Relaxed structures: F-43m CdTe(110) on I4/mmm Sr4As2O(001)

3 cells of CdTe(110) on 4 of Sr4As2O(001), with [001] along [1-10]; the film is strained by +4.9% and −1.1% in the plane and −2.0% along its normal. The learned potential PET-MAD placed the film on the substrate, for up to three pairs of terminations. DFT then relaxed up to 6 Å on each side of the interface, with the rest of the substrate held and the rest of the film rigid, and the same atoms of each slab alone.

The interface (24 As, 30 Cd, 12 O, 48 Sr and 30 Te atoms), relaxed in r2SCAN+rVV10:
144
Lattice="4.8388 4.8388 0 -9.6777 9.6777 0 0 0 60.48" pbc="T T F"
Sr 0.001 0.007 7.804
Sr -4.838 4.846 7.804
Sr 0.001 4.846 7.804
Sr -4.838 9.684 7.804
As 2.415 2.415 8.338
As -2.423 7.254 8.338
As 2.416 7.254 8.338
As -2.423 12.093 8.338
O 0 4.838 10.408
O 4.839 4.838 10.408
O -4.839 9.676 10.408
O 0 9.676 10.408
Sr -0.003 2.42 10.537
Sr -2.421 4.838 10.534
Sr 2.418 4.838 10.534
Sr -4.841 7.259 10.537
Sr -0.003 7.259 10.537
Sr -7.26 9.677 10.534
Sr -2.421 9.677 10.534
Sr -4.841 12.098 10.537
As -2.419 2.419 12.793
As 2.419 2.419 12.793
As -7.258 7.258 12.793
As -2.419 7.258 12.793
Sr 0 0 13.403
Sr -4.839 4.839 13.403
Sr 0 4.839 13.403
Sr -4.839 9.678 13.403
Sr -2.419 2.419 15.905
Sr 2.419 2.419 15.905
Sr -7.258 7.258 15.905
Sr -2.419 7.258 15.905
As 0 0 16.515
As -4.839 4.839 16.515
As 0 4.839 16.515
As -4.839 9.678 16.515
O -2.419 2.419 18.729
Sr 0 2.419 18.729
O 2.419 2.419 18.729
Sr -2.419 4.839 18.729
Sr 2.419 4.839 18.729
O -7.258 7.258 18.729
Sr -4.839 7.258 18.729
O -2.419 7.258 18.729
Sr 0 7.258 18.729
Sr -7.258 9.678 18.729
Sr -2.419 9.678 18.729
Sr -4.839 12.097 18.729
As 0 0 20.944
As -4.839 4.839 20.944
As 0 4.839 20.944
As -4.839 9.678 20.944
Sr -2.419 2.419 21.554
Sr 2.419 2.419 21.554
Sr -7.258 7.258 21.554
Sr -2.419 7.258 21.554
Sr 0 0 24.056
Sr -4.839 4.839 24.056
Sr 0 4.839 24.056
Sr -4.839 9.678 24.056
As -2.419 2.419 24.666
As 2.419 2.419 24.666
As -7.258 7.258 24.666
As -2.419 7.258 24.666
O -0.001 0 26.803
O -0.006 4.832 26.834
Sr 2.405 4.813 26.799
Sr -4.867 12.086 26.81
Sr 0.019 2.421 26.867
Sr -2.4 4.875 26.887
Sr -7.267 9.703 26.871
Sr -4.802 7.269 26.951
Sr -0.005 7.261 26.978
O -4.853 9.671 27.054
Sr -2.409 9.654 27.051
O -4.815 4.855 27.175
As 2.436 2.476 28.939
As -2.364 7.22 29.017
As 2.439 7.073 29.192
As -2.621 12.131 29.196
Sr 4.761 4.774 29.503
Sr -4.991 9.83 29.719
Sr 0.088 4.765 29.759
Sr -4.628 4.948 29.777
Cd -1.802 1.832 31.842
Cd -7.839 7.872 31.841
Te -5.061 7.688 32.309
Te -2.009 4.596 32.351
Te -8.759 10.594 32.396
Cd -4.454 5.258 33.415
Te 2.085 5.223 34.264
Te -4.454 11.765 34.264
Cd 2.352 2.352 34.354
Te -1.349 8.34 34.55
Cd -0.627 5.559 34.599
Cd -4.14 9.048 34.584
Te 1.149 1.15 36.7
Te -2.077 4.376 36.7
Cd 3.173 6.399 36.7
Te -5.303 7.602 36.7
Cd -0.052 9.625 36.7
Cd -3.278 12.851 36.7
Cd 2.367 2.367 38.961
Te 1.955 5.182 38.96
Cd -0.859 5.592 38.961
Te -1.27 8.408 38.96
Cd -4.085 8.818 38.961
Te -4.496 11.634 38.96
Te 1.149 1.15 41.221
Te -2.077 4.376 41.221
Cd 3.173 6.399 41.221
Te -5.303 7.602 41.221
Cd -0.052 9.625 41.221
Cd -3.278 12.851 41.221
Cd 2.367 2.367 43.482
Te 1.955 5.182 43.481
Cd -0.859 5.592 43.482
Te -1.27 8.408 43.481
Cd -4.085 8.818 43.482
Te -4.496 11.634 43.481
Te 1.149 1.15 45.742
Te -2.077 4.376 45.742
Cd 3.173 6.399 45.742
Te -5.303 7.602 45.742
Cd -0.052 9.625 45.742
Cd -3.278 12.851 45.742
Cd 2.367 2.367 48.003
Te 1.955 5.182 48.002
Cd -0.859 5.592 48.003
Te -1.27 8.408 48.002
Cd -4.085 8.818 48.003
Te -4.496 11.634 48.002
Te -2.097 4.338 50.23
Te -5.323 7.564 50.23
Te -8.549 10.79 50.23
Cd 3.148 6.356 50.337
Cd -0.078 9.582 50.337
Cd -3.304 12.807 50.337
Cd -0.503 5.915 51.872
Cd -3.729 9.141 51.872
Cd -6.955 12.367 51.872
Te 2.06 5.254 52.681
Te -1.166 8.48 52.681
Te -4.392 11.706 52.681

The strained slab of F-43m CdTe(110) alone (30 Cd and 30 Te atoms), relaxed in r2SCAN+rVV10:
60
Lattice="4.8388 4.8388 0 -9.6777 9.6777 0 0 0 34.56" pbc="T T F"
Te -1.997 4.44 6.954
Te -5.223 7.666 6.952
Te -8.449 10.891 6.954
Cd -1.334 1.874 7.762
Cd -4.56 5.101 7.761
Cd -7.786 8.326 7.763
Cd 2.318 2.316 9.294
Cd -0.908 5.542 9.294
Cd -4.134 8.769 9.294
Te 1.911 5.136 9.404
Te -1.315 8.363 9.403
Te -4.542 11.59 9.404
Te 1.124 1.142 11.627
Te -2.102 4.368 11.627
Cd 3.149 6.391 11.627
Te -5.328 7.593 11.627
Cd -0.077 9.617 11.627
Cd -3.303 12.842 11.627
Cd 2.342 2.358 13.888
Te 1.931 5.174 13.887
Cd -0.884 5.584 13.888
Te -1.295 8.4 13.887
Cd -4.11 8.81 13.888
Te -4.521 11.626 13.887
Te 1.124 1.142 16.148
Te -2.102 4.368 16.148
Cd 3.149 6.391 16.148
Te -5.328 7.593 16.148
Cd -0.077 9.617 16.148
Cd -3.303 12.842 16.148
Cd 2.342 2.358 18.409
Te 1.931 5.174 18.408
Cd -0.884 5.584 18.409
Te -1.295 8.4 18.408
Cd -4.11 8.81 18.409
Te -4.521 11.626 18.408
Te 1.124 1.142 20.669
Te -2.102 4.368 20.669
Cd 3.149 6.391 20.669
Te -5.328 7.593 20.669
Cd -0.077 9.617 20.669
Cd -3.303 12.842 20.669
Cd 2.342 2.358 22.93
Te 1.931 5.174 22.929
Cd -0.884 5.584 22.93
Te -1.295 8.4 22.929
Cd -4.11 8.81 22.93
Te -4.521 11.626 22.929
Te 1.104 1.104 25.157
Te -2.122 4.33 25.157
Te -5.348 7.556 25.157
Cd 3.123 6.347 25.264
Cd -0.103 9.573 25.264
Cd -3.329 12.799 25.264
Cd -0.528 5.907 26.799
Cd -3.754 9.132 26.799
Cd -6.98 12.358 26.799
Te 2.035 5.246 27.608
Te -1.191 8.472 27.608
Te -4.417 11.698 27.608
